Relaxed crystal structures

LuCu5 (F-43m), relaxed in r2SCAN:
{"group": "F-43m", "cell": {"a": 6.906}, "sites": [["Lu", "4a", 0, 0, 0], ["Cu", "4c", 0.25, 0.25, 0.25], ["Cu", "16e", 0.624, 0.624, 0.624]]}

CaCu2 (Imma), relaxed in r2SCAN:
{"group": "Imma", "cell": {"a": 4.301, "b": 6.997, "c": 7.253}, "sites": [["Ca", "4e", 0, 0.25, 0.5508], ["Cu", "8h", 0, 0.0651, 0.1628]]}

Cu2Zn (Immm), relaxed in r2SCAN:
{"group": "Immm", "cell": {"a": 2.604, "b": 7.747, "c": 3.596}, "sites": [["Zn", "2a", 0, 0, 0], ["Cu", "4g", 0, 0.3325, 0]]}

Cu5Al (P-62m), relaxed in r2SCAN:
{"group": "P-62m", "cell": {"a": 4.432, "c": 4.177}, "sites": [["Al", "1a", 0, 0, 0], ["Cu", "2c", "1/3", "2/3", 0], ["Cu", "3g", 0.3351, 0, 0.5]]}

YbMgCu4 (F-43m), relaxed in r2SCAN:
{"group": "F-43m", "cell": {"a": 7.138}, "sites": [["Yb", "4a", 0, 0, 0], ["Mg", "4c", 0.25, 0.25, 0.25], ["Cu", "16e", 0.6239, 0.6239, 0.6239]]}

Cu2Be (I4/mmm), relaxed in r2SCAN:
{"group": "I4/mmm", "cell": {"a": 2.673, "c": 8.536}, "sites": [["Be", "2a", 0, 0, 0], ["Cu", "4e", 0, 0, 0.3471]]}

LiCu4Al (F-43m), relaxed in r2SCAN:
{"group": "F-43m", "cell": {"a": 6.782}, "sites": [["Li", "4a", 0, 0, 0], ["Al", "4c", 0.25, 0.25, 0.25], ["Cu", "16e", 0.6249, 0.6249, 0.6249]]}

Li2Cu3Al (P-62m), relaxed in r2SCAN:
{"group": "P-62m", "cell": {"a": 4.568, "c": 4.158}, "sites": [["Al", "1a", 0, 0, 0], ["Li", "2c", "1/3", "2/3", 0], ["Cu", "3g", 0.3283, 0, 0.5]]}

LiCu2 (P-62m), relaxed in r2SCAN:
{"group": "P-62m", "cell": {"a": 4.418, "c": 4.202}, "sites": [["Cu", "1a", 0, 0, 0], ["Li", "2c", "1/3", "2/3", 0], ["Cu", "3g", 0.3258, 0, 0.5]]}

LiCu3Zn2 (P-62m), relaxed in r2SCAN:
{"group": "P-62m", "cell": {"a": 4.507, "c": 4.186}, "sites": [["Li", "1a", 0, 0, 0], ["Zn", "2c", "1/3", "2/3", 0], ["Cu", "3g", 0.3391, 0, 0.5]]}

LiCu3Zn2 (P-3m1), relaxed in r2SCAN:
{"group": "P-3m1", "cell": {"a": 4.102, "c": 5.032}, "sites": [["Li", "1a", 0, 0, 0], ["Cu", "1b", 0, 0, 0.5], ["Cu", "2d", "1/3", "2/3", 0.1654], ["Zn", "2d", "1/3", "2/3", 0.6681]]}

Cu5Al (C2/m), relaxed in r2SCAN:
{"group": "C2/m", "cell": {"a": 4.436, "b": 7.691, "c": 4.432, "beta": 109.46}, "sites": [["Al", "2a", 0, 0, 0], ["Cu", "4g", 0, 0.3336, 0], ["Cu", "2d", 0, 0.5, 0.5], ["Cu", "4h", 0, 0.1673, 0.5]]}

Cu5Al (Pmmn), relaxed in r2SCAN:
{"group": "Pmmn", "origin": 2, "cell": {"a": 7.645, "b": 4.187, "c": 4.441}, "sites": [["Al", "2a", 0.25, 0.25, 0.0866], ["Cu", "4f", 0.5836, 0.25, 0.0843], ["Cu", "2b", 0.25, 0.75, 0.4198], ["Cu", "4f", 0.4177, 0.25, 0.5858]]}
